Relaxed surfaces of Fe14CoAl (Cmmm)

Miller indices refer to the conventional cell with roughly a = 5.7 Å, b = 8.1 Å, c = 8.1 Å. A slab's termination, or an adsorbate's site, needn't be the most stable one. Unless it was free, the lattice is the bulk crystal's, which may come from another functional.

A (001) slab (1 Al, 1 Co and 14 Fe atoms, net moment 37.3 μB), relaxed in RPBE with the first 8 atoms held:
16
Lattice="5.0029 0 0 -1.658 4.7201 0 0 0 20.279" pbc="T T F"
Fe 0.833 1.175 5.873
Fe 3.338 1.18 5.865
Fe 0.007 3.54 5.865
Fe 2.512 3.545 5.873
Fe 0 0 7.877
Fe 2.501 0 7.877
Fe -0.829 2.36 7.877
Fe 1.672 2.36 7.877
Fe 0.848 1.196 9.928
Fe 3.369 1.158 9.924
Fe 2.497 3.524 9.928
Fe -0.024 3.562 9.924
Fe 2.501 0 11.887
Fe -0.829 2.36 11.887
Co 1.672 2.36 11.856
Al 0 0 12.115

A (001) slab with N added as an adsorbate (1 Al, 1 Co, 14 Fe and 1 N atoms, net moment 35.4 μB), relaxed in RPBE with the first 8 atoms held:
17
Lattice="5.0029 0 0 -1.658 4.7201 0 0 0 20.279" pbc="T T F"
Al 0 0 5.702
Fe 2.501 0 5.889
Fe -0.829 2.36 5.889
Co 1.672 2.36 5.936
Fe 3.363 1.162 7.845
Fe -0.019 3.558 7.845
Fe 0.854 1.206 7.883
Fe 2.49 3.514 7.883
Fe 2.5 0.001 9.901
Fe 5.002 0.001 9.948
Fe 1.671 2.361 9.949
Fe 4.173 2.361 9.87
Fe 3.476 1.385 11.922
Fe -0.135 3.337 11.922
Fe 0.948 1.095 11.965
Fe 2.393 3.627 11.965
N 2.5 0.001 12.498

A (001) slab with N added as an adsorbate (1 Al, 1 Co, 14 Fe and 1 N atoms, net moment 35.4 μB), relaxed in RPBE with the first 8 atoms held:
17
Lattice="5.0029 0 0 -1.658 4.7201 0 0 0 20.279" pbc="T T F"
Al 0 0 5.702
Fe 2.501 0 5.889
Fe -0.829 2.36 5.889
Co 1.672 2.36 5.936
Fe 3.363 1.162 7.845
Fe -0.019 3.558 7.845
Fe 0.854 1.206 7.883
Fe 2.49 3.514 7.883
Fe 0 0 9.882
Fe 2.501 0 9.932
Fe -0.829 2.36 9.932
Fe 1.672 2.36 9.926
Fe 0.694 0.98 11.918
Fe 2.65 3.74 11.917
Fe 3.226 1.259 11.974
Fe 0.119 3.461 11.974
N 1.672 2.36 12.491

A (001) slab (1 Al, 1 Co and 14 Fe atoms, net moment 37.4 μB), relaxed in RPBE with the first 8 atoms held:
16
Lattice="5.0029 0 0 -1.658 4.7201 0 0 0 20.279" pbc="T T F"
Al 0 0 5.702
Fe 2.501 0 5.889
Fe -0.829 2.36 5.889
Co 1.672 2.36 5.936
Fe 3.363 1.162 7.845
Fe -0.019 3.558 7.845
Fe 0.854 1.206 7.883
Fe 2.49 3.514 7.883
Fe 2.5 0.001 9.904
Fe 5.002 0.001 9.922
Fe 1.671 2.361 9.928
Fe 4.173 2.361 9.902
Fe 0.831 1.178 11.925
Fe 3.337 1.185 11.918
Fe 0.004 3.537 11.918
Fe 2.51 3.544 11.925
